Relaxed structures: P63/mmc Re(0001) on I4/mmm Sr2TiO4(001)

12 cells of Re(0001) on 5 of Sr2TiO4(001), with [11-20] along [1-10]; the film is strained by −0.2% and −4.0% in the plane and +1.2% along its normal. The learned potential PET-MAD placed the film on the substrate, for up to three pairs of terminations. DFT then relaxed up to 6 Å on each side of the interface, with the rest of the substrate held and the rest of the film rigid, and the same atoms of each slab alone.

The interface (O60Re72Sr30Ti15), relaxed in r2SCAN+rVV10:
177
Lattice="3.8813 3.8813 0 -11.6439 7.7626 0 0 0 44.8" pbc="T T F"
O -3.888 3.88 7.032
O -0.007 3.88 7.032
O 3.875 3.88 7.032
O -7.769 7.762 7.032
O -3.888 7.762 7.032
Sr -1.936 1.946 7.199
Sr 1.946 1.946 7.199
Sr -5.817 5.828 7.199
Sr -1.936 5.828 7.199
Sr -5.817 9.709 7.199
Ti 0.002 0.004 8.972
O -0.003 1.942 8.984
Ti -3.879 3.885 8.972
O -1.944 3.882 8.986
Ti 0.002 3.885 8.972
O 1.937 3.883 8.986
O -7.766 5.823 8.984
O -3.884 5.823 8.984
O -0.003 5.823 8.984
O -9.707 7.764 8.986
Ti -7.76 7.767 8.972
O -5.825 7.764 8.986
Ti -3.879 7.767 8.972
O -1.944 7.764 8.986
O -7.766 9.704 8.984
Sr -1.939 1.944 10.831
Sr 1.942 1.944 10.831
Sr -5.82 5.825 10.831
Sr -1.939 5.825 10.831
Sr -5.82 9.706 10.831
O -3.886 3.882 10.985
O -0.005 3.882 10.985
O 3.876 3.882 10.985
O -7.768 7.763 10.985
O -3.886 7.763 10.985
O -1.941 1.941 13.298
O 1.941 1.941 13.298
O -5.822 5.822 13.298
O -1.941 5.822 13.298
O -5.822 9.703 13.298
Sr 0 0 13.457
Sr -3.881 3.881 13.457
Sr 0 3.881 13.457
Sr -7.763 7.763 13.457
Sr -3.881 7.763 13.457
Ti -1.941 1.941 15.288
O 0 1.941 15.288
Ti 1.941 1.941 15.288
O -5.822 3.881 15.288
O -1.941 3.881 15.288
O 1.941 3.881 15.288
O -7.763 5.822 15.288
Ti -5.822 5.822 15.288
O -3.881 5.822 15.288
Ti -1.941 5.822 15.288
O 0 5.822 15.288
O -9.703 7.763 15.288
O -5.822 7.763 15.288
O -7.763 9.703 15.288
Ti -5.822 9.703 15.288
Sr 0 0 17.119
Sr -3.881 3.881 17.119
Sr 0 3.881 17.119
Sr -7.763 7.763 17.119
Sr -3.881 7.763 17.119
O -1.941 1.941 17.278
O 1.941 1.941 17.278
O -5.822 5.822 17.278
O -1.941 5.822 17.278
O -5.822 9.703 17.278
O -0.081 0.079 19.581
O 0.046 3.836 19.568
O -3.882 3.877 19.561
O -7.677 7.677 19.585
O -3.929 7.811 19.573
Sr -1.911 1.909 19.748
Sr -1.94 5.82 19.745
Sr -5.851 5.849 19.75
Sr -9.649 9.647 19.757
Sr -5.873 9.752 19.758
Ti 0.013 3.866 21.399
Ti -3.893 7.772 21.404
O -9.702 7.759 21.503
O -7.761 9.7 21.505
Ti -3.881 3.878 21.598
O -1.9 3.88 21.57
O -0.001 5.779 21.574
O -3.878 5.858 21.568
O -1.98 7.757 21.572
O -0.009 1.991 21.712
O 1.889 3.888 21.715
O -7.751 5.765 21.728
O -5.767 7.748 21.727
Ti -7.77 7.767 21.673
Ti -7.752 11.631 21.664
O -3.879 3.883 23.41
Sr -1.939 5.816 23.42
Sr -1.988 1.985 23.495
Sr -5.769 5.767 23.506
O -7.848 7.847 23.488
Sr -9.675 9.671 23.546
O -7.682 11.566 23.483
Sr -5.855 9.732 23.564
O -0.193 4.063 24.083
O -3.673 7.54 24.099
Re -0.294 4.164 25.947
Re -3.569 7.436 25.968
Re 0.279 1.624 26.72
Re -2.271 2.26 26.699
Re 2.241 3.588 26.718
Re -2.906 4.832 26.721
Re -5.472 5.457 26.706
Re -0.971 6.768 26.72
Re -6.78 10.646 26.74
Re -8.037 6.09 26.755
Re -6.108 8.02 26.755
Re -8.737 8.723 26.751
Re -0.779 2.752 28.82
Re 1.115 4.645 28.819
Re -1.395 5.262 28.843
Re -3.989 5.984 28.831
Re -2.118 7.856 28.831
Re -4.636 8.502 28.838
Re -0.142 0.128 28.865
Re 1.81 2.059 28.862
Re -3.394 3.378 28.928
Re -6.595 6.582 28.924
Re -9.186 7.226 28.863
Re -7.239 9.173 28.862
Re 0.313 1.618 31.146
Re -2.272 2.254 31.118
Re 2.247 3.549 31.145
Re -2.915 4.848 31.113
Re -5.5 5.482 31.122
Re -0.984 6.78 31.112
Re -0.333 4.198 31.231
Re -8.096 6.141 31.162
Re -3.57 7.433 31.239
Re -6.16 8.076 31.161
Re -8.743 8.725 31.177
Re -6.81 10.674 31.172
Re -0.142 0.124 33.377
Re 1.799 2.065 33.377
Re -0.789 2.712 33.377
Re -3.376 3.358 33.377
Re -5.964 4.005 33.377
Re 1.152 4.652 33.377
Re -1.436 5.299 33.377
Re -4.023 5.946 33.377
Re -6.611 6.593 33.377
Re -9.198 7.24 33.377
Re -4.67 8.534 33.377
Re -7.258 9.18 33.377
Re 0.3 1.623 35.649
Re -2.287 2.27 35.649
Re 2.241 3.564 35.649
Re -0.347 4.211 35.649
Re -2.934 4.858 35.649
Re -5.522 5.505 35.649
Re -8.109 6.152 35.649
Re -0.994 6.799 35.649
Re -3.581 7.445 35.649
Re -6.169 8.092 35.649
Re -8.756 8.739 35.649
Re -6.816 10.68 35.649
Re -0.144 0.128 37.823
Re 1.797 2.069 37.823
Re -0.791 2.716 37.823
Re -3.379 3.363 37.823
Re -5.966 4.01 37.823
Re 1.15 4.656 37.823
Re -1.438 5.303 37.823
Re -4.025 5.95 37.823
Re -6.613 6.597 37.823
Re -9.2 7.244 37.823
Re -4.672 8.538 37.823
Re -7.26 9.185 37.823

The strained slab of P63/mmc Re(0001) alone (Re72), relaxed in r2SCAN+rVV10:
72
Lattice="3.8813 3.8813 0 -11.6439 7.7626 0 0 0 25.6" pbc="T T F"
Re 0.345 1.585 7.246
Re -2.243 2.232 7.246
Re 2.286 3.526 7.246
Re -0.302 4.173 7.246
Re -2.89 4.82 7.246
Re -5.477 5.466 7.246
Re -8.065 6.113 7.246
Re -0.949 6.76 7.246
Re -3.537 7.407 7.246
Re -6.124 8.054 7.246
Re -8.712 8.701 7.246
Re -6.771 10.642 7.246
Re -0.099 0.087 9.387
Re 1.842 2.028 9.387
Re -0.746 2.675 9.387
Re -3.334 3.322 9.387
Re -5.921 3.969 9.387
Re 1.195 4.616 9.387
Re -1.393 5.263 9.387
Re -3.98 5.909 9.387
Re -6.568 6.556 9.387
Re -9.155 7.203 9.387
Re -4.627 8.497 9.387
Re -7.215 9.144 9.387
Re 0.332 1.588 11.703
Re -2.255 2.235 11.703
Re 2.273 3.529 11.703
Re -0.315 4.175 11.703
Re -2.902 4.822 11.703
Re -5.49 5.469 11.703
Re -8.077 6.116 11.703
Re -0.961 6.763 11.703
Re -3.549 7.41 11.703
Re -6.137 8.057 11.703
Re -8.724 8.704 11.703
Re -6.784 10.644 11.703
Re -0.126 0.103 13.924
Re 1.814 2.043 13.924
Re -0.773 2.69 13.924
Re -3.361 3.337 13.924
Re -5.948 3.984 13.924
Re 1.167 4.631 13.924
Re -1.42 5.278 13.924
Re -4.008 5.925 13.924
Re -6.595 6.572 13.924
Re -9.183 7.218 13.924
Re -4.655 8.512 13.924
Re -7.242 9.159 13.924
Re 0.316 1.602 16.196
Re -2.272 2.249 16.196
Re 2.256 3.543 16.196
Re -0.331 4.19 16.196
Re -2.919 4.837 16.196
Re -5.506 5.483 16.196
Re -8.094 6.13 16.196
Re -0.978 6.777 16.196
Re -3.566 7.424 16.196
Re -6.153 8.071 16.196
Re -8.741 8.718 16.196
Re -6.8 10.659 16.196
Re -0.129 0.107 18.37
Re 1.812 2.048 18.37
Re -0.775 2.695 18.37
Re -3.363 3.341 18.37
Re -5.951 3.988 18.37
Re 1.165 4.635 18.37
Re -1.422 5.282 18.37
Re -4.01 5.929 18.37
Re -6.597 6.576 18.37
Re -9.185 7.223 18.37
Re -4.657 8.516 18.37
Re -7.244 9.163 18.37
